Relaxed structures from a DFT study of one Co atom on free-standing graphene with a trivacancy

They can include metastable forms and reference structures, such as a clean host or a free molecule. Learned potentials proposed many of the starting structures, and made any amorphous part.

A slab (C69Co, net moment 3 μB), relaxed in r2SCAN+rVV10:
70
Lattice="14.7285 0 0 -7.3642 12.7552 0 0 0 14" pbc="T T F"
C 9.84 4.361 6.85
C -2.463 5.785 6.847
C 7.36 5.816 6.849
C 9.816 5.794 6.843
C -3.693 6.504 6.843
C 8.58 6.526 6.842
C -3.71 7.931 6.847
C 8.554 7.959 6.843
C -4.939 8.649 6.846
C 7.312 8.682 6.847
C 7.287 10.146 6.847
C 7.348 0.138 6.888
C 9.817 0.117 6.876
C 4.879 0.157 6.922
C 12.363 1.417 6.877
C 9.845 1.525 6.869
C 4.917 1.572 6.915
C 7.373 1.557 6.883
C -1.152 2.206 6.898
C 11.101 2.181 6.864
C 1.248 2.325 6.947
C 3.707 2.3 6.924
C 6.15 2.273 6.891
C 8.609 2.253 6.869
C -1.209 3.644 6.867
C 11.076 3.627 6.854
C 1.24 3.723 6.9
C 3.697 3.716 6.897
C 6.148 3.691 6.876
C 8.604 3.668 6.859
C -2.441 4.358 6.851
C -0.004 4.392 6.874
C 2.467 4.425 6.888
C 4.919 4.413 6.877
C 7.375 4.392 6.86
C -0.018 5.811 6.86
C 2.452 5.832 6.868
C 4.908 5.828 6.863
C -1.247 6.514 6.852
C 1.207 6.521 6.862
C 3.678 6.537 6.862
C 6.132 6.531 6.851
C -1.26 7.936 6.857
C 1.195 7.934 6.862
C 3.663 7.953 6.859
C 6.112 7.955 6.85
C -2.492 8.649 6.86
C -0.037 8.643 6.865
C 2.421 8.636 6.863
C 4.888 8.664 6.857
C 2.406 10.048 6.869
C -4.957 10.07 6.876
C -2.503 10.075 6.883
C -0.043 10.065 6.876
C 4.869 10.093 6.863
C 3.613 10.737 6.869
C -6.178 10.761 6.9
C -3.727 10.787 6.907
C -1.265 10.778 6.888
C 1.183 10.765 6.877
C 6.014 10.885 6.857
C 3.678 12.141 6.874
C -3.742 12.22 6.946
C -1.255 12.195 6.899
C 1.209 12.176 6.881
C 4.933 12.742 6.872
C 2.425 0.211 6.993
C 0.082 1.555 6.971
C 2.486 1.61 6.963
Co -6.755 12.46 7.158

A slab (C69Co, net moment 3 μB), relaxed in r2SCAN+rVV10:
70
Lattice="14.7285 0 0 -7.3642 12.7552 0 0 0 14" pbc="T T F"
C 2.421 0.009 6.998
C 4.896 0.118 6.997
C 7.367 0.14 6.998
C 9.838 0.16 6.999
C 12.302 0.217 7
C 2.353 1.431 6.998
C 4.87 1.528 6.997
C -0.091 1.556 7.001
C 7.342 1.557 6.997
C 9.798 1.574 6.998
C 12.227 1.621 7
C 1.139 2.218 6.998
C 3.617 2.189 6.997
C -1.262 2.333 7
C 6.105 2.252 6.997
C 8.566 2.272 6.997
C 11.008 2.304 6.998
C 3.64 3.63 6.996
C -1.252 3.728 6.998
C 1.196 3.654 6.997
C 6.11 3.666 6.996
C 8.568 3.69 6.996
C 11.019 3.719 6.997
C -2.481 4.428 6.997
C -0.009 4.401 6.997
C 2.427 4.364 6.996
C 4.875 4.36 6.996
C 7.341 4.387 6.995
C 9.796 4.411 6.996
C -2.465 5.836 6.996
C 0.006 5.818 6.996
C 2.45 5.791 6.996
C 4.899 5.792 6.995
C 7.356 5.809 6.995
C 9.809 5.824 6.995
C -3.691 6.536 6.995
C -1.221 6.527 6.996
C 1.235 6.52 6.996
C 3.681 6.505 6.996
C 6.134 6.518 6.995
C 8.585 6.521 6.994
C -1.209 7.939 6.996
C 1.249 7.942 6.997
C 3.699 7.931 6.996
C 6.159 7.946 6.995
C 8.605 7.942 6.994
C -3.677 7.951 6.995
C -2.436 8.639 6.996
C 0.024 8.649 6.997
C 4.928 8.645 6.996
C -4.903 8.657 6.994
C 2.482 8.653 6.997
C 7.402 8.659 6.994
C -4.889 10.087 6.995
C -2.424 10.053 6.996
C 0.03 10.069 6.997
C 2.495 10.08 6.998
C 4.953 10.067 6.998
C 7.424 10.107 6.995
C -3.634 10.741 6.996
C -1.198 10.768 6.997
C 1.255 10.782 6.998
C 3.723 10.792 6.999
C 6.178 10.754 6.999
C -6.047 10.851 6.996
C -3.697 12.146 6.997
C -1.224 12.178 6.997
C 1.244 12.199 6.998
C 3.734 12.227 7
Co 6.73 12.477 7.006

A slab (C69Co, net moment 3 μB), relaxed in r2SCAN+rVV10:
70
Lattice="14.7285 0 0 -7.3642 12.7552 0 0 0 14" pbc="T T F"
C 4.892 0.143 6.999
C 7.38 0.14 6.998
C 9.879 0.146 6.996
C 2.439 0.169 7
C 12.392 0.177 6.994
C -0.028 1.57 6.995
C 2.417 1.55 7.002
C 4.895 1.552 7.002
C 7.37 1.554 6.999
C 9.842 1.556 6.995
C 12.295 1.579 6.992
C -1.21 2.317 6.992
C 1.181 2.278 6.999
C 3.664 2.256 7.004
C 6.135 2.255 7.002
C 8.601 2.257 6.997
C 11.061 2.271 6.993
C -1.223 3.724 6.993
C 1.21 3.699 7
C 3.668 3.675 7.005
C 6.133 3.665 7.004
C 8.597 3.669 6.998
C 11.055 3.691 6.993
C -2.457 4.419 6.993
C -0.001 4.425 6.997
C 2.444 4.397 7.004
C 4.898 4.371 7.006
C 7.365 4.367 7.003
C 9.828 4.383 6.996
C -2.459 5.834 6.994
C 0.001 5.842 6.998
C 2.452 5.813 7.004
C 4.9 5.785 7.007
C 7.365 5.781 7.005
C 9.826 5.796 6.997
C -3.689 6.531 6.995
C -1.228 6.546 6.996
C 1.23 6.54 7.001
C 3.683 6.511 7.006
C 6.131 6.477 7.008
C 8.597 6.483 7.002
C 3.692 7.932 7.005
C 6.134 7.885 7.008
C 8.597 7.893 7.003
C -3.698 7.954 6.996
C -1.231 7.962 6.996
C 1.236 7.959 7.001
C 4.924 8.625 7.006
C 7.366 8.551 7.007
C -4.934 8.653 6.998
C -2.469 8.663 6.995
C 0.005 8.667 6.998
C 2.474 8.659 7.002
C 7.364 9.951 7.004
C -4.968 10.092 6.997
C -2.479 10.084 6.996
C 0.008 10.086 6.997
C 2.491 10.084 7
C 4.951 10.054 7.003
C 6.189 10.699 7.002
C -3.712 10.778 6.996
C -1.23 10.785 6.997
C 1.248 10.786 6.998
C 3.728 10.783 6.999
C 8.513 10.759 6.999
C -3.73 12.201 6.998
C -1.228 12.194 6.998
C 1.263 12.197 6.997
C 3.788 12.214 6.996
Co 7.072 12.39 6.995
